Relaxed point defects in CdZnSn2O6 (R-3)

Each is one defect in a periodic cell, named by the atoms that it adds and removes. Nearby atoms may have rearranged, and its site needn't be the most stable one. Unless it was free, the lattice is the bulk crystal's, which may come from another functional.

O in place of one Cd atom (Cd7O49Sn16Zn8, charge -2), loosely relaxed in r2SCAN:
80
Lattice="-10.7795 0 0 -5.3898 -9.3353 0 -5.3898 -3.1118 9.7061" pbc="T T T"
Zn -13.475 -7.811 0.471
Zn -8.105 -7.774 0.475
Zn -10.745 -3.131 0.486
Zn -5.418 -3.127 0.476
O -14.559 -6.192 1.098
O -3.5 -3.043 1.131
O -11.826 -1.558 1.122
O -14.329 -9.492 1.161
O -8.96 -9.48 1.162
O -11.582 -7.664 1.174
O -6.214 -7.707 1.153
O -9.154 -6.2 1.22
O -11.652 -4.832 1.171
O -6.289 -4.799 1.189
O -8.849 -2.992 1.181
O -6.421 -1.519 1.19
Sn -10.784 -9.32 2.103
Sn -13.497 -4.716 2.079
Sn -8.127 -4.661 2.131
Sn -16.174 -9.356 2.161
Sn -2.712 -1.606 2.442
Sn -10.816 -6.216 2.534
Sn -5.442 -6.222 2.461
Sn -8.059 -1.551 2.51
O -7.013 -9.582 3.394
O -15.516 -7.834 3.363
O -12.624 -6.062 3.45
O -7.209 -5.985 3.45
O -4.318 -4.825 3.424
O -12.807 -3.255 3.425
O -9.806 -1.313 3.414
O -4.468 -1.321 3.442
O -12.377 -9.457 3.477
O -10.118 -7.877 3.476
O -9.749 -4.755 3.476
O -7.411 -3.216 3.489
Cd -8.061 -7.923 4.245
Cd -5.374 -3.129 4.374
Cd -10.794 -2.919 4.446
Cd -13.707 -7.901 4.51
Cd -13.411 -4.671 5.25
Cd -10.83 -9.332 5.297
Cd -8.065 -4.725 5.312
O -6.831 -7.396 5.984
O -17.077 -11.207 6.246
O -11.681 -11.189 6.2
O -8.814 -9.27 6.223
O -9.068 -6.466 6.22
O -11.439 -4.57 6.241
O -6.001 -4.646 6.212
O -14.552 -2.995 6.188
O -9.149 -3.013 6.239
O -14.023 -9.223 6.306
O -16.337 -8.169 6.301
O -11.833 -7.645 6.274
O -14.233 -6.399 6.321
Sn -18.824 -10.906 7.132
Sn -13.459 -10.913 7.166
Sn -16.067 -6.308 7.173
Sn -10.787 -6.203 7.198
Sn -8.142 -7.801 7.557
Sn -5.358 -3.162 7.557
Sn -10.765 -3.103 7.596
Sn -13.398 -7.813 7.657
O -9.697 -10.972 8.479
O -15.087 -10.927 8.538
O -18.067 -9.433 8.477
O -9.936 -7.645 8.528
O -6.981 -6.342 8.461
O -15.355 -4.804 8.514
O -9.948 -4.773 8.524
O -7.204 -3.022 8.464
O -12.628 -9.507 8.579
O -12.374 -6.257 8.586
O -12.611 -2.968 8.551
O -15.19 -7.588 8.671
Zn -16.157 -9.303 9.11
Zn -10.726 -9.402 9.187
Zn -13.477 -4.663 9.221
Zn -8.019 -4.721 9.153

O in place of one Cd atom (Cd7O49Sn16Zn8, charge +1, atomic moments summing to 0.9 μB), loosely relaxed in r2SCAN:
80
Lattice="-10.7795 0 0 -5.3898 -9.3353 0 -5.3898 -3.1118 9.7061" pbc="T T T"
Zn -13.475 -7.768 0.521
Zn -5.414 -3.089 0.477
Zn -8.11 -7.827 0.6
Zn -10.721 -3.103 0.64
O -6.191 -7.651 1.115
O -14.523 -6.15 1.116
O -6.275 -4.824 1.143
O -3.477 -3.004 1.104
O -11.832 -1.53 1.127
O -14.314 -9.472 1.164
O -8.985 -9.499 1.153
O -11.571 -7.64 1.208
O -9.134 -6.197 1.193
O -11.615 -4.816 1.166
O -8.821 -3.002 1.157
O -6.426 -1.499 1.203
Sn -10.787 -9.307 2.131
Sn -13.47 -4.666 2.074
Sn -8.09 -4.668 2.124
Sn -16.156 -9.328 2.156
Sn -5.392 -6.203 2.476
Sn -2.707 -1.56 2.476
Sn -8.059 -1.547 2.527
Sn -10.776 -6.204 2.563
O -7.016 -9.474 3.373
O -15.466 -7.824 3.383
O -4.289 -4.792 3.433
O -12.809 -3.21 3.428
O -9.826 -1.321 3.406
O -12.374 -9.464 3.516
O -10.093 -7.865 3.506
O -12.566 -5.961 3.47
O -7.157 -5.987 3.481
O -9.693 -4.759 3.48
O -7.398 -3.219 3.474
O -4.464 -1.297 3.473
Cd -8.01 -7.86 4.366
Cd -13.54 -7.754 4.357
Cd -5.389 -3.114 4.36
Cd -10.8 -2.948 4.409
Cd -10.765 -9.347 5.311
Cd -8.118 -4.671 5.292
Cd -13.448 -4.616 5.262
O -15.97 -9.115 5.794
O -16.736 -8.017 6.144
O -17.117 -11.228 6.229
O -11.797 -11.125 6.214
O -8.697 -9.228 6.216
O -14.634 -9.106 6.203
O -11.96 -7.671 6.237
O -8.937 -6.568 6.219
O -11.428 -4.603 6.185
O -6.071 -4.62 6.219
O -9.202 -2.976 6.228
O -14.624 -2.95 6.189
O -14.347 -6.414 6.281
Sn -10.764 -6.239 7.127
Sn -13.527 -10.967 7.245
Sn -18.853 -10.924 7.164
Sn -16.092 -6.173 7.256
Sn -10.814 -3.15 7.601
Sn -5.408 -3.098 7.572
Sn -8.204 -7.868 7.693
Sn -13.448 -7.638 7.707
O -7.037 -6.362 8.345
O -12.774 -9.422 8.369
O -15.154 -10.935 8.515
O -9.755 -10.893 8.454
O -18.054 -9.462 8.512
O -10.037 -7.672 8.496
O -9.944 -4.812 8.466
O -15.378 -4.729 8.535
O -12.637 -2.962 8.541
O -7.236 -2.998 8.518
O -15.29 -7.592 8.573
O -12.368 -6.168 8.551
Zn -10.856 -9.395 9.239
Zn -8.062 -4.713 9.22
Zn -16.167 -9.34 9.281
Zn -13.505 -4.603 9.297

O in place of one Cd atom (Cd7O49Sn16Zn8, charge -1, atomic moments summing to 0.9 μB), loosely relaxed in r2SCAN:
80
Lattice="-10.7795 0 0 -5.3898 -9.3353 0 -5.3898 -3.1118 9.7061" pbc="T T T"
Zn -13.481 -7.791 0.488
Zn -8.102 -7.78 0.474
Zn -5.409 -3.127 0.473
Zn -10.762 -3.129 0.581
O -8.959 -9.503 1.131
O -14.547 -6.178 1.126
O -8.852 -3.01 1.149
O -11.832 -1.54 1.132
O -14.33 -9.475 1.158
O -11.575 -7.66 1.182
O -6.207 -7.68 1.151
O -9.156 -6.191 1.196
O -11.648 -4.829 1.183
O -6.279 -4.807 1.187
O -3.503 -3.038 1.152
O -6.422 -1.522 1.165
Sn -10.773 -9.324 2.094
Sn -13.492 -4.701 2.105
Sn -8.118 -4.67 2.121
Sn -16.178 -9.339 2.167
Sn -10.8 -6.223 2.546
Sn -5.424 -6.216 2.483
Sn -8.064 -1.551 2.486
Sn -2.711 -1.593 2.464
O -7.034 -9.531 3.388
O -15.528 -7.834 3.399
O -12.808 -3.242 3.445
O -9.815 -1.325 3.389
O -4.468 -1.312 3.449
O -12.359 -9.475 3.455
O -10.079 -7.881 3.47
O -12.605 -6.045 3.465
O -7.194 -5.984 3.481
O -9.731 -4.759 3.476
O -4.31 -4.819 3.456
O -7.41 -3.215 3.463
Cd -13.636 -7.893 4.421
Cd -8.01 -7.877 4.352
Cd -5.384 -3.115 4.368
Cd -10.802 -2.92 4.433
Cd -10.789 -9.315 5.288
Cd -13.432 -4.688 5.281
Cd -8.108 -4.665 5.288
O -17.102 -11.209 6.236
O -11.692 -11.146 6.189
O -14.039 -9.201 6.231
O -8.745 -9.22 6.234
O -16.415 -8.879 6.181
O -17.201 -7.679 6.163
O -11.843 -7.609 6.216
O -8.937 -6.509 6.239
O -11.419 -4.581 6.209
O -6.065 -4.607 6.228
O -14.571 -2.985 6.196
O -9.167 -2.979 6.229
O -14.383 -6.452 6.253
Sn -18.837 -10.906 7.147
Sn -13.478 -10.874 7.148
Sn -10.751 -6.215 7.162
Sn -16.105 -6.183 7.255
Sn -13.437 -7.787 7.593
Sn -10.771 -3.107 7.587
Sn -5.382 -3.092 7.562
Sn -8.138 -7.81 7.658
O -15.097 -10.928 8.524
O -9.714 -10.915 8.472
O -12.668 -9.459 8.54
O -18.067 -9.447 8.521
O -9.963 -7.635 8.533
O -7.033 -6.287 8.47
O -12.405 -6.245 8.512
O -9.952 -4.783 8.493
O -15.356 -4.73 8.524
O -12.611 -2.961 8.539
O -7.221 -2.966 8.471
O -15.291 -7.602 8.552
Zn -10.786 -9.381 9.226
Zn -16.151 -9.335 9.167
Zn -13.458 -4.652 9.219
Zn -8.049 -4.651 9.191

O in place of one Zn atom (Cd8O49Sn16Zn7, charge +2), loosely relaxed in r2SCAN:
80
Lattice="-10.7795 0 0 -5.3898 -9.3353 0 -5.3898 -3.1118 9.7061" pbc="T T T"
Zn -10.754 -3.147 0.468
Zn -5.416 -3.108 0.526
Zn -13.566 -7.841 0.591
Zn -7.984 -7.766 0.587
O -8.973 -9.454 1.144
O -14.512 -6.173 1.133
O -14.335 -9.536 1.201
O -11.694 -7.733 1.233
O -6.107 -7.682 1.173
O -9.043 -6.244 1.243
O -6.221 -4.839 1.174
O -11.651 -4.724 1.239
O -8.849 -3 1.208
O -3.516 -2.969 1.165
O -11.838 -1.516 1.174
O -6.458 -1.528 1.21
Sn -16.17 -9.364 2.13
Sn -10.798 -9.346 2.131
Sn -8.055 -4.685 2.123
Sn -13.481 -4.64 2.089
Sn -10.78 -6.207 2.393
Sn -5.36 -6.246 2.529
Sn -2.707 -1.54 2.498
Sn -8.086 -1.574 2.574
O -10.133 -7.859 3.447
O -12.543 -5.987 3.43
O -12.379 -9.505 3.533
O -7.004 -9.459 3.47
O -15.465 -7.905 3.476
O -7.101 -5.948 3.511
O -9.665 -4.841 3.461
O -4.277 -4.821 3.461
O -12.871 -3.19 3.487
O -7.422 -3.226 3.531
O -9.868 -1.325 3.514
O -4.453 -1.277 3.501
Cd -8.096 -7.723 4.308
Cd -10.824 -3.167 4.259
Cd -13.442 -7.769 4.412
Cd -5.378 -3.123 4.384
Cd -13.468 -4.707 5.245
Cd -16.2 -9.364 5.308
Cd -10.689 -9.284 5.291
Cd -8.144 -4.616 5.312
O -17.145 -11.236 6.127
O -11.422 -4.643 6.129
O -11.599 -11.091 6.244
O -17.242 -7.624 6.235
O -14.382 -6.475 6.216
O -9.032 -6.481 6.16
O -14.629 -3.057 6.204
O -14.208 -9.214 6.302
O -11.894 -7.695 6.271
O -6.132 -4.526 6.272
O -8.661 -9.248 6.366
O -9.193 -2.864 6.388
Sn -18.893 -11.025 7.097
Sn -13.351 -10.818 7.141
Sn -10.787 -6.262 7.173
Sn -16.15 -6.171 7.16
Sn -8.061 -7.666 7.533
Sn -10.871 -3.214 7.486
Sn -5.398 -3.106 7.644
Sn -13.491 -7.753 7.652
O -15.616 -10.598 8.437
O -9.638 -10.919 8.537
O -17.67 -9.559 8.462
O -9.864 -7.642 8.496
O -12.387 -6.253 8.54
O -7.039 -6.22 8.506
O -9.996 -4.764 8.475
O -15.369 -4.744 8.539
O -12.635 -3.005 8.481
O -7.275 -2.876 8.547
O -12.702 -9.447 8.556
O -15.287 -7.453 8.568
O -16.383 -9.624 8.985
Zn -10.746 -9.309 9.24
Zn -8.113 -4.649 9.231
Zn -13.484 -4.707 9.298

O in place of one Zn atom (Cd8O49Sn16Zn7, charge -2), loosely relaxed in r2SCAN:
80
Lattice="-10.7795 0 0 -5.3898 -9.3353 0 -5.3898 -3.1118 9.7061" pbc="T T T"
Zn -8.184 -7.772 0.422
Zn -13.42 -7.714 0.426
Zn -10.776 -3.127 0.502
Zn -5.407 -3.114 0.48
O -14.323 -9.457 1.199
O -8.938 -9.503 1.213
O -6.212 -7.666 1.196
O -14.552 -6.183 1.209
O -6.251 -4.791 1.222
O -3.507 -3.001 1.215
O -8.857 -2.949 1.245
O -11.815 -1.532 1.198
O -6.429 -1.53 1.23
O -11.64 -7.744 1.268
O -11.677 -4.715 1.262
O -9.008 -6.263 1.353
Sn -16.17 -9.322 2.118
Sn -13.491 -4.663 2.146
Sn -10.779 -9.341 2.151
Sn -8.088 -4.653 2.151
Sn -10.789 -6.221 2.377
Sn -5.407 -6.222 2.528
Sn -2.689 -1.551 2.533
Sn -8.089 -1.537 2.552
O -12.366 -9.516 3.541
O -6.976 -9.481 3.484
O -15.502 -7.871 3.495
O -10.156 -7.857 3.49
O -12.533 -5.97 3.476
O -7.131 -5.933 3.539
O -9.715 -4.814 3.464
O -4.29 -4.833 3.514
O -12.844 -3.194 3.533
O -7.429 -3.198 3.52
O -9.864 -1.281 3.504
O -4.455 -1.305 3.507
Cd -8.133 -7.772 4.329
Cd -13.454 -7.767 4.355
Cd -10.792 -3.113 4.387
Cd -5.39 -3.115 4.375
Cd -10.814 -9.331 5.344
Cd -13.451 -4.707 5.339
Cd -8.13 -4.696 5.319
Cd -16.146 -9.318 5.401
O -17.397 -7.61 6.084
O -11.699 -11.186 6.206
O -17.096 -11.135 6.248
O -14.053 -9.264 6.171
O -8.79 -9.269 6.173
O -11.886 -7.599 6.215
O -9.038 -6.491 6.239
O -6.071 -4.585 6.172
O -14.574 -3.01 6.216
O -9.207 -2.978 6.173
O -14.405 -6.502 6.259
O -11.443 -4.55 6.251
Sn -16.244 -6.258 7.103
Sn -18.897 -10.911 7.177
Sn -13.467 -10.94 7.168
Sn -10.778 -6.213 7.2
Sn -13.448 -7.819 7.592
Sn -8.099 -7.838 7.592
Sn -5.391 -3.17 7.574
Sn -10.77 -3.083 7.634
O -15.822 -8.078 7.989
O -14.975 -11.066 8.54
O -9.795 -10.994 8.503
O -18.307 -9.517 8.54
O -12.628 -9.484 8.476
O -9.954 -7.652 8.521
O -12.398 -6.256 8.525
O -7.078 -6.262 8.472
O -15.394 -4.853 8.479
O -9.988 -4.79 8.54
O -12.644 -3.012 8.506
O -7.202 -3.048 8.487
O -14.885 -7.501 9.041
Zn -10.76 -9.381 9.22
Zn -13.498 -4.702 9.226
Zn -8.095 -4.69 9.217

O in place of one Zn atom (Cd8O49Sn16Zn7, charge +1, atomic moments summing to 0.9 μB), loosely relaxed in r2SCAN:
80
Lattice="-10.7795 0 0 -5.3898 -9.3353 0 -5.3898 -3.1118 9.7061" pbc="T T T"
Zn -10.748 -3.171 0.455
Zn -5.418 -3.107 0.533
Zn -13.539 -7.846 0.603
Zn -8.001 -7.773 0.58
O -14.51 -6.177 1.135
O -14.334 -9.548 1.201
O -8.968 -9.463 1.153
O -6.116 -7.687 1.172
O -9.044 -6.254 1.242
O -6.222 -4.84 1.173
O -11.654 -4.737 1.23
O -8.848 -3.009 1.219
O -3.516 -2.975 1.169
O -11.837 -1.523 1.171
O -6.451 -1.539 1.221
O -11.695 -7.759 1.273
Sn -16.164 -9.371 2.121
Sn -10.803 -9.348 2.141
Sn -8.066 -4.695 2.119
Sn -13.475 -4.648 2.092
Sn -10.791 -6.231 2.383
Sn -5.357 -6.247 2.522
Sn -2.704 -1.539 2.499
Sn -8.087 -1.581 2.573
O -12.536 -5.967 3.444
O -6.997 -9.459 3.468
O -15.464 -7.908 3.468
O -10.126 -7.865 3.465
O -7.098 -5.954 3.506
O -9.67 -4.858 3.461
O -4.279 -4.818 3.454
O -12.863 -3.186 3.487
O -7.425 -3.237 3.53
O -9.869 -1.329 3.515
O -4.447 -1.285 3.502
O -12.374 -9.536 3.553
Cd -8.092 -7.727 4.319
Cd -10.815 -3.174 4.263
Cd -13.429 -7.769 4.39
Cd -5.381 -3.126 4.38
Cd -13.46 -4.695 5.246
Cd -16.195 -9.354 5.307
Cd -10.691 -9.284 5.295
Cd -8.146 -4.62 5.312
O -17.147 -11.226 6.137
O -11.411 -4.641 6.134
O -11.615 -11.091 6.236
O -17.236 -7.612 6.235
O -14.375 -6.453 6.197
O -9.022 -6.479 6.172
O -14.63 -3.035 6.19
O -14.203 -9.203 6.287
O -11.888 -7.683 6.271
O -6.133 -4.525 6.267
O -8.659 -9.243 6.356
O -9.201 -2.863 6.387
Sn -18.894 -11.014 7.114
Sn -13.369 -10.803 7.136
Sn -10.777 -6.26 7.183
Sn -16.134 -6.167 7.165
Sn -8.044 -7.679 7.542
Sn -10.879 -3.205 7.496
Sn -13.502 -7.735 7.64
Sn -5.405 -3.093 7.631
O -9.651 -10.914 8.53
O -15.628 -10.628 8.474
O -17.717 -9.563 8.483
O -12.698 -9.433 8.54
O -9.851 -7.643 8.501
O -12.377 -6.25 8.543
O -7.044 -6.208 8.503
O -9.993 -4.754 8.482
O -15.379 -4.716 8.53
O -12.652 -3.025 8.467
O -7.289 -2.861 8.543
O -15.272 -7.422 8.561
O -16.378 -9.587 8.932
Zn -10.749 -9.309 9.236
Zn -8.112 -4.646 9.235
Zn -13.501 -4.712 9.293

O in place of one Zn atom (Cd8O49Sn16Zn7, charge -1, atomic moments summing to 0.9 μB), loosely relaxed in r2SCAN:
80
Lattice="-10.7795 0 0 -5.3898 -9.3353 0 -5.3898 -3.1118 9.7061" pbc="T T T"
Zn -8.174 -7.771 0.433
Zn -13.43 -7.715 0.419
Zn -5.393 -3.104 0.485
Zn -10.809 -3.082 0.552
O -14.34 -9.459 1.192
O -8.941 -9.501 1.211
O -6.215 -7.654 1.204
O -14.559 -6.169 1.21
O -6.243 -4.779 1.227
O -8.876 -2.97 1.194
O -3.504 -2.992 1.214
O -11.841 -1.502 1.2
O -6.448 -1.529 1.199
O -11.651 -7.728 1.257
O -9.034 -6.203 1.268
O -11.674 -4.698 1.258
Sn -16.177 -9.309 2.117
Sn -10.791 -9.336 2.123
Sn -13.492 -4.653 2.149
Sn -8.085 -4.648 2.145
Sn -10.789 -6.212 2.366
Sn -5.409 -6.214 2.535
Sn -8.104 -1.538 2.523
Sn -2.698 -1.541 2.547
O -12.372 -9.519 3.52
O -6.977 -9.47 3.496
O -15.506 -7.864 3.506
O -10.136 -7.849 3.453
O -12.533 -5.958 3.477
O -7.144 -5.937 3.536
O -9.711 -4.815 3.457
O -4.287 -4.837 3.536
O -12.855 -3.186 3.54
O -7.434 -3.189 3.496
O -9.874 -1.291 3.487
O -4.472 -1.294 3.498
Cd -13.448 -7.773 4.315
Cd -8.13 -7.769 4.356
Cd -10.804 -3.121 4.395
Cd -5.393 -3.102 4.376
Cd -10.798 -9.334 5.307
Cd -13.465 -4.74 5.346
Cd -8.138 -4.674 5.295
Cd -16.135 -9.331 5.365
O -17.347 -7.622 6.147
O -11.679 -11.173 6.213
O -14.049 -9.263 6.193
O -8.782 -9.262 6.179
O -11.85 -7.562 6.154
O -9.004 -6.484 6.245
O -6.078 -4.542 6.167
O -14.563 -3.027 6.24
O -9.205 -2.974 6.179
O -17.082 -11.125 6.255
O -14.459 -6.561 6.344
O -11.455 -4.54 6.256
Sn -16.29 -6.2 7.1
Sn -13.451 -10.955 7.173
Sn -18.881 -10.91 7.177
Sn -10.754 -6.185 7.191
Sn -13.337 -7.847 7.543
Sn -8.112 -7.838 7.613
Sn -5.375 -3.152 7.594
Sn -10.764 -3.07 7.648
O -15.923 -8.248 8.139
O -9.763 -10.995 8.524
O -18.291 -9.512 8.542
O -12.578 -9.488 8.469
O -9.965 -7.636 8.515
O -12.419 -6.276 8.503
O -7.059 -6.267 8.487
O -15.41 -4.892 8.501
O -9.985 -4.785 8.543
O -12.637 -3.014 8.508
O -7.188 -3.047 8.494
O -14.955 -11.057 8.553
O -14.966 -7.718 8.954
Zn -10.727 -9.382 9.245
Zn -13.482 -4.701 9.226
Zn -8.094 -4.672 9.244

O in place of one Sn atom (Cd8O49Sn15Zn8, charge +2, atomic moments summing to 3.5 μB), loosely relaxed in r2SCAN:
80
Lattice="-10.7795 0 0 -5.3898 -9.3353 0 -5.3898 -3.1118 9.7061" pbc="T T T"
Zn -7.982 -7.859 0.443
Zn -13.551 -7.818 0.395
Zn -5.394 -3.109 0.434
Zn -10.764 -3.036 0.419
O -11.654 -7.76 0.977
O -8.998 -6.205 0.968
O -11.634 -4.727 1.023
O -14.339 -9.505 1.181
O -8.964 -9.412 1.243
O -6.121 -7.651 1.185
O -14.433 -6.201 1.237
O -6.177 -4.818 1.189
O -8.868 -3.021 1.174
O -3.508 -2.949 1.188
O -6.463 -1.553 1.168
O -11.846 -1.51 1.213
Sn -10.857 -9.312 2.003
Sn -8.055 -4.702 2.04
Sn -13.397 -4.619 1.998
Sn -16.164 -9.331 2.133
Sn -5.329 -6.211 2.547
Sn -8.099 -1.576 2.52
Sn -2.72 -1.526 2.542
O -10.914 -6.403 3.126
O -12.364 -9.469 3.441
O -7.148 -5.988 3.431
O -12.802 -3.247 3.449
O -7.004 -9.453 3.492
O -15.489 -7.878 3.502
O -10.39 -7.597 3.546
O -12.203 -6.188 3.498
O -4.123 -4.861 3.498
O -7.409 -3.241 3.478
O -9.844 -1.28 3.502
O -4.497 -1.165 3.492
O -9.472 -4.563 3.556
Cd -8.076 -7.738 4.415
Cd -10.825 -3.052 4.411
Cd -5.35 -3.11 4.362
Cd -13.519 -7.88 4.461
Cd -10.835 -9.41 5.381
Cd -16.203 -9.337 5.361
Cd -8.043 -4.655 5.392
Cd -13.521 -4.621 5.395
O -17.134 -11.163 6.199
O -8.784 -9.21 6.186
O -11.905 -7.676 6.24
O -17.299 -7.619 6.212
O -14.395 -6.481 6.219
O -9.026 -6.481 6.206
O -11.483 -4.585 6.201
O -6.02 -4.567 6.223
O -9.231 -2.983 6.24
O -14.642 -2.914 6.208
O -11.774 -11.181 6.261
O -14.164 -9.239 6.253
Sn -18.89 -10.865 7.153
Sn -13.546 -10.91 7.204
Sn -16.175 -6.244 7.172
Sn -10.8 -6.239 7.161
Sn -13.507 -7.781 7.624
Sn -8.099 -7.784 7.599
Sn -10.824 -3.112 7.601
Sn -5.419 -3.118 7.625
O -15.175 -10.919 8.519
O -9.746 -10.918 8.535
O -18.105 -9.459 8.496
O -15.351 -7.643 8.523
O -9.939 -7.633 8.521
O -12.431 -6.277 8.522
O -7.06 -6.236 8.499
O -15.401 -4.802 8.547
O -10.023 -4.786 8.512
O -12.691 -3.001 8.469
O -12.712 -9.457 8.567
O -7.269 -2.967 8.567
Zn -10.798 -9.319 9.234
Zn -13.478 -4.699 9.223
Zn -8.132 -4.694 9.206
Zn -16.211 -9.354 9.521

O in place of one Sn atom (Cd8O49Sn15Zn8, charge -2), loosely relaxed in r2SCAN:
80
Lattice="-10.7795 0 0 -5.3898 -9.3353 0 -5.3898 -3.1118 9.7061" pbc="T T T"
Zn -10.758 -6.236 0.054
Zn -13.509 -7.822 0.437
Zn -8.039 -7.792 0.485
Zn -10.762 -3.075 0.472
Zn -5.407 -3.11 0.528
O -11.67 -7.767 0.999
O -8.985 -6.213 1.035
O -11.663 -4.693 1.011
O -14.351 -9.53 1.151
O -8.951 -9.45 1.205
O -6.123 -7.675 1.158
O -14.479 -6.205 1.187
O -6.227 -4.822 1.197
O -8.867 -3.005 1.168
O -3.5 -3.01 1.205
O -11.851 -1.497 1.179
O -6.431 -1.502 1.167
Sn -13.326 -4.707 2.045
Sn -16.163 -9.341 2.113
Sn -10.842 -9.203 2.059
Sn -8.179 -4.758 2.109
Sn -5.353 -6.209 2.501
Sn -8.065 -1.6 2.502
Sn -2.727 -1.552 2.509
O -7.307 -3.233 3.411
O -12.416 -9.486 3.455
O -7.006 -9.465 3.468
O -15.487 -7.88 3.468
O -10.92 -6.277 3.533
O -12.389 -6.077 3.547
O -7.118 -6.015 3.464
O -4.138 -4.884 3.475
O -12.801 -3.225 3.464
O -9.84 -1.294 3.473
O -4.489 -1.223 3.462
O -10.303 -7.865 3.6
O -9.538 -4.679 3.596
Cd -8.172 -7.739 4.341
Cd -5.32 -3.128 4.307
Cd -13.496 -7.831 4.424
Cd -10.776 -3.122 4.359
Cd -10.834 -9.365 5.339
Cd -16.202 -9.332 5.32
Cd -13.461 -4.65 5.346
Cd -8.068 -4.646 5.299
O -17.114 -11.156 6.175
O -11.757 -11.17 6.193
O -14.17 -9.226 6.222
O -8.775 -9.221 6.173
O -17.285 -7.617 6.183
O -11.908 -7.631 6.242
O -14.396 -6.467 6.205
O -9.016 -6.478 6.22
O -11.451 -4.565 6.232
O -6.028 -4.571 6.173
O -9.198 -2.959 6.229
O -14.603 -2.923 6.164
Sn -18.87 -10.866 7.151
Sn -13.51 -10.884 7.193
Sn -16.175 -6.234 7.166
Sn -10.782 -6.224 7.176
Sn -13.498 -7.78 7.622
Sn -8.075 -7.783 7.579
Sn -10.792 -3.088 7.598
Sn -5.407 -3.107 7.55
O -12.615 -9.446 8.438
O -7.08 -6.189 8.427
O -12.682 -3.022 8.409
O -15.128 -10.926 8.511
O -9.751 -10.925 8.478
O -18.103 -9.453 8.473
O -15.326 -7.595 8.507
O -9.922 -7.628 8.511
O -12.425 -6.258 8.52
O -15.386 -4.761 8.485
O -9.998 -4.772 8.513
O -7.23 -2.964 8.515
Zn -10.767 -9.319 9.215
Zn -13.482 -4.682 9.227
Zn -8.112 -4.657 9.209

O in place of one Sn atom (Cd8O49Sn15Zn8, charge -4), loosely relaxed in r2SCAN:
80
Lattice="-10.7795 0 0 -5.3898 -9.3353 0 -5.3898 -3.1118 9.7061" pbc="T T T"
Zn -8.181 -7.755 0.404
Zn -13.339 -7.69 0.395
Zn -10.73 -3.299 0.449
Zn -5.392 -3.098 0.44
O -14.307 -9.483 1.125
O -8.904 -9.523 1.105
O -6.174 -7.711 1.111
O -14.51 -6.2 1.116
O -6.195 -4.84 1.088
O -8.834 -2.996 1.124
O -3.49 -2.989 1.11
O -11.796 -1.576 1.123
O -6.422 -1.506 1.115
O -11.629 -7.761 1.221
O -8.94 -6.182 1.175
O -11.695 -4.743 1.24
Sn -16.151 -9.376 2.028
Sn -10.766 -9.306 2.086
Sn -13.472 -4.651 2.058
Sn -8.021 -4.69 2.091
Zn -10.64 -6.276 2.175
Sn -5.342 -6.265 2.43
Sn -8.072 -1.576 2.455
Sn -2.683 -1.552 2.452
O -4.348 -4.771 3.344
O -7.261 -3.177 3.347
O -6.963 -9.482 3.405
O -10.042 -8 3.443
O -15.476 -7.93 3.404
O -9.862 -1.362 3.415
O -4.453 -1.359 3.385
O -12.376 -9.565 3.488
O -7.012 -5.981 3.474
O -9.394 -4.748 3.529
O -12.884 -3.183 3.486
O -12.957 -5.99 3.593
O -11.509 -5.725 3.86
Cd -8.101 -7.708 4.261
Cd -10.809 -3.325 4.255
Cd -5.349 -3.102 4.332
Cd -13.481 -7.925 4.41
Cd -16.22 -9.376 5.248
Cd -10.74 -9.288 5.226
Cd -8.051 -4.661 5.272
Cd -13.519 -4.645 5.342
O -8.722 -9.224 6.105
O -6.026 -4.563 6.146
O -9.203 -2.966 6.136
O -14.583 -2.904 6.143
O -17.105 -11.155 6.174
O -11.721 -11.112 6.15
O -14.209 -9.235 6.219
O -11.917 -7.669 6.241
O -17.259 -7.62 6.165
O -14.406 -6.492 6.161
O -9.017 -6.472 6.192
O -11.515 -4.527 6.293
Sn -18.864 -10.856 7.139
Sn -13.493 -10.909 7.129
Sn -10.799 -6.221 7.117
Sn -16.159 -6.215 7.151
Sn -8.072 -7.787 7.537
Sn -5.388 -3.085 7.51
Sn -13.522 -7.784 7.615
Sn -10.771 -3.075 7.583
O -9.786 -10.9 8.423
O -12.658 -9.459 8.435
O -9.936 -7.63 8.442
O -7.061 -6.221 8.421
O -15.326 -4.702 8.399
O -7.199 -3.015 8.417
O -14.999 -11.052 8.499
O -18.227 -9.456 8.47
O -15.287 -7.454 8.52
O -12.423 -6.251 8.486
O -9.982 -4.796 8.466
O -12.646 -2.954 8.459
Zn -10.784 -9.314 9.162
Zn -13.475 -4.651 9.192
Zn -8.089 -4.661 9.177
